Relaxed surfaces of WN2Zn (R3m)

Miller indices refer to the conventional cell with roughly a = 2.9 Å, c = 17.0 Å. A slab's termination, or an adsorbate's site, needn't be the most stable one. Unless it was free, the lattice is the bulk crystal's, which may come from another functional.

A (0001) slab (6 N, 3 W and 3 Zn atoms), relaxed in r2SCAN with the first 6 atoms held:
12
Lattice="2.9241 0 0 -1.462 2.5323 0 0 0 30.5114" pbc="T T F"
Zn 0 0 11.804
N 0 1.688 13.039
W 1.462 0.844 14.374
N 0 1.688 15.589
Zn 0 1.688 17.473
N 1.462 0.844 18.708
N 0 0 7.589
W 0 1.688 8.649
N 0 0 9.929
W 0 0 20.048
N 1.462 0.844 21.232
Zn 1.462 0.844 23.212

A (11-20) slab (14 N, 7 W and 7 Zn atoms), relaxed in r2SCAN:
28
Lattice="5.0647 0 0 1.6882 5.6688 0 0 0 23.5122" pbc="T T F"
Zn 3.466 3.35 7.096
N 3.49 1.38 7.363
N 5.205 4.297 7.361
W 4.766 0.044 7.49
Zn 0.948 3.022 8.599
W 2.473 0.001 8.828
N 0.842 1.163 8.848
N 2.556 4.325 8.882
Zn 3.417 3.041 10.224
N 3.326 1.151 10.297
N 5.04 4.309 10.278
W 1.676 5.617 10.305
N 0.813 1.166 11.756
Zn 5.902 3.058 11.756
N 2.502 4.285 11.756
W 4.186 5.612 11.756
N 3.326 1.151 13.215
N 5.04 4.309 13.234
W 1.676 5.617 13.207
Zn 3.417 3.041 13.288
N 2.556 4.325 14.63
W 2.473 0.001 14.684
N 0.842 1.163 14.665
Zn 0.948 3.022 14.913
W 4.766 0.044 16.023
N 3.49 1.38 16.15
N 5.205 4.297 16.151
Zn 3.466 3.35 16.416

A (0001) slab (12 N, 6 W and 6 Zn atoms), relaxed in r2SCAN with the first 12 atoms held:
24
Lattice="2.9241 0 0 0 5.0647 0 0 0 31.7464" pbc="T T F"
Zn 0 1.688 13.039
Zn 1.462 4.221 13.039
N 1.462 0.844 14.274
N 0 3.376 14.274
W 0 0 15.609
W 1.462 2.532 15.609
N 1.462 0.844 16.824
N 0 3.376 16.824
Zn 1.462 0.844 18.708
Zn 0 3.376 18.708
N 0 0 19.943
N 1.462 2.532 19.943
Zn 0 0.082 7.531
N 1.462 4.276 8.674
N 0 1.649 8.756
W 0 3.358 9.901
W 1.462 0.866 9.992
N 1.462 4.203 11.15
N 0 1.717 11.184
W 0 1.675 21.326
W 1.462 4.228 21.251
N 1.462 2.587 22.525
N 0 5.033 22.474
Zn 0 3.495 23.823

A (0 1 -1 11) slab (16 N, 8 W and 8 Zn atoms), relaxed in r2SCAN with the first 12 atoms held:
32
Lattice="2.9241 0 0 1.462 10.8789 0 0 0 25.122" pbc="T T F"
N 1.462 1.426 10.866
Zn 2.924 4.569 11.154
N 2.924 6.653 11.329
W 2.924 8.79 11.588
N 1.462 10.143 12.185
Zn 1.462 2.408 12.474
N 1.462 4.492 12.648
W 1.462 6.629 12.908
N 2.924 7.982 13.505
Zn 2.924 0.246 13.793
N 2.924 2.331 13.968
W 2.924 4.467 14.227
N 2.924 2.561 7.435
Zn 2.921 9.465 7.689
W 2.924 4.4 7.934
N 1.462 5.702 7.938
Zn 1.461 7.525 8.668
N 1.462 0.164 8.786
W 1.462 2.204 8.903
N 2.924 3.543 9.644
N 1.462 8.865 10.116
W 2.924 0.068 10.252
N 1.462 5.797 14.862
N 1.462 0.226 15.197
Zn 2.924 8.738 15.249
W 1.462 2.35 15.558
N 2.924 3.646 16.176
N 1.462 9.113 16.649
W 2.924 0.154 16.743
Zn 2.924 5.524 16.694
Zn 1.462 7.346 17.368
N 1.462 1.115 17.512

A (01-12) slab (24 N, 12 W and 12 Zn atoms), relaxed in r2SCAN with the first 18 atoms held:
48
Lattice="5.8482 0 0 2.9241 5.9148 0 0 0 29.3019" pbc="T T F"
N 2.924 3.206 12.224
N 5.848 3.206 12.224
N 2.924 0.762 12.952
N 5.848 0.762 12.952
W 1.462 2.168 13.414
W 4.386 2.168 13.414
Zn 2.924 4.872 13.489
Zn 5.848 4.872 13.489
N 4.386 3.929 14.651
N 7.31 3.929 14.651
N 1.462 1.485 15.379
N 4.386 1.485 15.379
W 2.924 2.891 15.841
W 5.848 2.891 15.841
Zn 4.386 5.595 15.916
Zn 7.31 5.595 15.916
N 2.924 4.652 17.078
N 5.848 4.652 17.078
N 2.924 1.685 7.559
Zn 2.924 3.562 7.631
N 2.924 5.438 7.872
N 5.848 5.171 8.288
Zn 5.848 3.235 8.452
W 1.501 0.653 8.572
W 4.347 0.653 8.572
N 1.42 2.376 9.829
N 4.428 2.376 9.829
N 1.459 0.02 10.538
N 4.389 0.02 10.538
Zn 4.374 4.075 10.865
Zn 7.322 4.075 10.865
W 2.924 1.437 10.994
W 5.848 1.406 10.995
N 2.924 2.247 17.818
N 5.848 2.254 17.83
W 4.371 3.622 18.264
W 7.326 3.622 18.264
Zn 2.924 0.489 18.403
Zn 5.848 0.485 18.368
N 4.374 5.413 19.359
N 7.323 5.413 19.359
N 4.402 3.104 20.48
N 7.294 3.104 20.48
W 5.848 4.488 20.532
W 2.924 4.628 20.623
Zn 1.638 1.202 21.225
Zn 4.21 1.202 21.225
N 5.848 0.102 21.84

A (0001) slab (24 N, 12 W and 12 Zn atoms), relaxed in r2SCAN with the first 24 atoms held:
48
Lattice="5.0647 0 0 0 5.8482 0 0 0 31.7464" pbc="T T F"
Zn 1.688 0 13.039
Zn 4.221 1.462 13.039
Zn 1.688 2.924 13.039
Zn 4.221 4.386 13.039
N 3.376 0 14.274
N 0.844 1.462 14.274
N 3.376 2.924 14.274
N 0.844 4.386 14.274
W 0 0 15.609
W 2.532 1.462 15.609
W 0 2.924 15.609
W 2.532 4.386 15.609
N 3.376 0 16.824
N 0.844 1.462 16.824
N 3.376 2.924 16.824
N 0.844 4.386 16.824
Zn 3.376 0 18.708
Zn 0.844 1.462 18.708
Zn 3.376 2.924 18.708
Zn 0.844 4.386 18.708
N 0 0 19.943
N 2.532 1.462 19.943
N 0 2.924 19.943
N 2.532 4.386 19.943
Zn 0.076 2.922 7.53
Zn 0.076 5.846 7.53
N 4.272 1.459 8.673
N 4.272 4.384 8.673
N 1.646 2.921 8.755
N 1.646 5.846 8.755
W 3.354 2.921 9.901
W 3.354 5.846 9.901
W 0.862 1.459 9.992
W 0.862 4.383 9.992
N 4.199 1.459 11.149
N 4.199 4.384 11.149
N 1.713 2.921 11.183
N 1.713 5.846 11.183
W 4.217 4.39 21.238
W 4.226 1.464 21.295
W 1.698 2.926 21.337
W 1.677 5.844 21.293
N 2.55 1.439 22.51
N 5.057 2.941 22.496
N 2.56 4.407 22.469
N 5.041 5.822 22.458
Zn 3.207 0.172 23.879
Zn 4.505 4.05 24.019
